Relaxed structures from a DFT study of star-C4 adsorbed on Si-terminated MnP-type RhSi(011) (axes b < a < c)

They can include metastable forms and reference structures, such as a clean host or a free molecule. Learned potentials proposed many of the starting structures, and made any amorphous part.

A slab (C4Rh48Si48), relaxed in rev-vdW-DF2 with the first 48 atoms held:
100
Lattice="13.2151 0 0 -5.5688 11.9845 0 0 0 22.5" pbc="T T F"
Si 12.645 1.027 6
Si 5.431 1.414 6
Si 7.949 4.023 6
Si 0.735 4.41 6
Si 3.253 7.019 6
Si 9.255 7.406 6
Si -1.443 10.016 6
Si 4.559 10.403 6
Rh 10.353 0.718 6.726
Rh 1.421 2.201 6.726
Rh 5.657 3.714 6.726
Rh 9.94 5.197 6.726
Rh 0.961 6.71 6.726
Rh 5.244 8.194 6.726
Rh -3.735 9.707 6.726
Rh 0.548 11.19 6.726
Rh 3.475 0.243 6.992
Rh 7.711 1.756 6.992
Rh -1.221 3.239 6.992
Rh 3.015 4.752 6.992
Rh 7.298 6.235 6.992
Rh -1.681 7.748 6.992
Rh 2.602 9.231 6.992
Rh 6.838 10.744 6.992
Si 3.701 2.543 7.718
Si 9.702 2.93 7.718
Si -0.995 5.539 7.718
Si 5.006 5.926 7.718
Si 7.524 8.535 7.718
Si 0.31 8.922 7.718
Si 2.828 11.531 7.718
Si -4.386 11.918 7.718
Si 0.161 2.173 8.795
Si 6.162 2.559 8.795
Si 8.68 5.169 8.795
Si 1.466 5.556 8.795
Si 3.984 8.165 8.795
Si -3.23 8.552 8.795
Si -0.712 11.161 8.795
Si 5.289 11.548 8.795
Rh 6.848 0.35 9.521
Rh 11.084 1.863 9.521
Rh 2.152 3.346 9.521
Rh 6.388 4.859 9.521
Rh -2.544 6.343 9.521
Rh 1.692 7.856 9.521
Rh 5.975 9.339 9.521
Rh -3.004 10.852 9.521
Rh 4.225 1.395 9.744
Rh 8.441 2.917 9.719
Rh 8.049 7.386 9.742
Rh -0.952 8.908 9.738
Rh 7.58 11.911 9.745
Rh -0.498 4.374 9.796
Rh 3.747 5.913 9.751
Rh 3.361 10.409 9.778
Si 9.095 0.73 10.499
Si 1.955 1.084 10.46
Si 4.43 3.701 10.484
Si 10.422 4.07 10.507
Si -0.276 6.708 10.479
Si 5.764 7.062 10.479
Si 8.285 9.687 10.485
Si 1.049 10.072 10.49
Si 11.591 0.767 11.491
Si 0.931 3.455 11.619
Si 4.716 9.361 11.639
Si 5.578 0.428 11.672
Si 7.025 3.751 11.657
Si 9.444 6.425 11.674
Si 2.304 6.763 11.668
Si -2.433 9.771 11.668
Rh 6.768 10.492 12.233
Rh 3.234 0.121 12.284
Rh 7.71 1.535 12.268
Rh 2.994 4.535 12.287
Rh 7.149 6.113 12.26
Rh -1.699 7.563 12.274
Rh 2.416 9.132 12.286
Rh 0.627 1.116 12.521
Rh 4.997 2.602 12.487
Rh -1.323 3.032 12.468
Rh 9.269 4.117 12.545
Rh 0.296 5.608 12.481
Rh 4.538 7.11 12.497
Rh 8.827 8.629 12.505
Rh -0.187 10.145 12.502
Rh 4.17 11.502 12.518
Si 5.246 4.895 13.045
Si 0.529 7.917 13.039
Si 2.694 2.297 13.071
Si -1.99 5.33 13.082
Si 6.545 8.263 13.086
Si 1.822 11.317 13.093
Si 9.789 1.95 13.363
Si -4.133 10.869 13.424
C -0.753 1.758 13.888
C 7.431 11.526 13.912
C 10.617 0.47 14.115
C 12.003 0.505 14.38

A slab (C4Rh48Si48), relaxed in rev-vdW-DF2 with the first 48 atoms held:
100
Lattice="13.2151 0 0 -5.5688 11.9845 0 0 0 22.5" pbc="T T F"
Si 12.645 1.027 6
Si 5.431 1.414 6
Si 7.949 4.023 6
Si 0.735 4.41 6
Si 3.253 7.019 6
Si 9.255 7.406 6
Si -1.443 10.016 6
Si 4.559 10.403 6
Rh 10.353 0.718 6.726
Rh 1.421 2.201 6.726
Rh 5.657 3.714 6.726
Rh 9.94 5.197 6.726
Rh 0.961 6.71 6.726
Rh 5.244 8.194 6.726
Rh -3.735 9.707 6.726
Rh 0.548 11.19 6.726
Rh 3.475 0.243 6.992
Rh 7.711 1.756 6.992
Rh -1.221 3.239 6.992
Rh 3.015 4.752 6.992
Rh 7.298 6.235 6.992
Rh -1.681 7.748 6.992
Rh 2.602 9.231 6.992
Rh 6.838 10.744 6.992
Si 3.701 2.543 7.718
Si 9.702 2.93 7.718
Si -0.995 5.539 7.718
Si 5.006 5.926 7.718
Si 7.524 8.535 7.718
Si 0.31 8.922 7.718
Si 2.828 11.531 7.718
Si -4.386 11.918 7.718
Si 0.161 2.173 8.795
Si 6.162 2.559 8.795
Si 8.68 5.169 8.795
Si 1.466 5.556 8.795
Si 3.984 8.165 8.795
Si -3.23 8.552 8.795
Si -0.712 11.161 8.795
Si 5.289 11.548 8.795
Rh 6.848 0.35 9.521
Rh 11.084 1.863 9.521
Rh 2.152 3.346 9.521
Rh 6.388 4.859 9.521
Rh -2.544 6.343 9.521
Rh 1.692 7.856 9.521
Rh 5.975 9.339 9.521
Rh -3.004 10.852 9.521
Rh 4.222 1.402 9.741
Rh 8.432 2.913 9.746
Rh -0.47 4.396 9.7
Rh 3.746 5.91 9.742
Rh 8.047 7.387 9.735
Rh -0.958 8.909 9.744
Rh 3.351 10.389 9.741
Rh 7.589 11.928 9.779
Si 9.076 0.72 10.51
Si 1.938 1.086 10.527
Si 4.444 3.694 10.519
Si 10.407 4.117 10.469
Si -0.279 6.708 10.491
Si 5.758 7.066 10.474
Si 8.259 9.685 10.495
Si 1.048 10.075 10.478
Si 11.601 0.689 11.549
Si 1.01 3.488 11.546
Si 5.593 0.477 11.696
Si 7.025 3.736 11.708
Si 9.459 6.365 11.677
Si 2.266 6.752 11.658
Si 4.729 9.415 11.66
Si -2.404 9.77 11.672
Rh -1.314 3.149 12.083
Rh 7.148 6.119 12.243
Rh 3.218 0.209 12.302
Rh 3.017 4.562 12.281
Rh -1.715 7.506 12.284
Rh 2.415 9.128 12.251
Rh 6.827 10.507 12.277
Rh 7.717 1.539 12.353
Rh 9.295 4.068 12.53
Rh 0.309 5.598 12.528
Rh 4.525 7.122 12.482
Rh 8.844 8.586 12.499
Rh -0.19 10.14 12.487
Rh 4.129 11.593 12.475
Rh 4.984 2.63 12.559
Rh 0.496 1.076 12.667
Si 6.524 8.291 13.036
Si 5.25 4.927 13.072
Si 0.513 7.907 13.075
Si -4.17 10.9 13.117
Si 1.814 11.299 13.065
Si 10.113 1.854 13.317
Si 2.68 2.381 13.342
Si -2.071 5.363 13.41
C 11.984 1.897 13.802
C -0.629 4.29 13.877
C 1.057 2.399 14.171
C -0.269 2.941 14.213
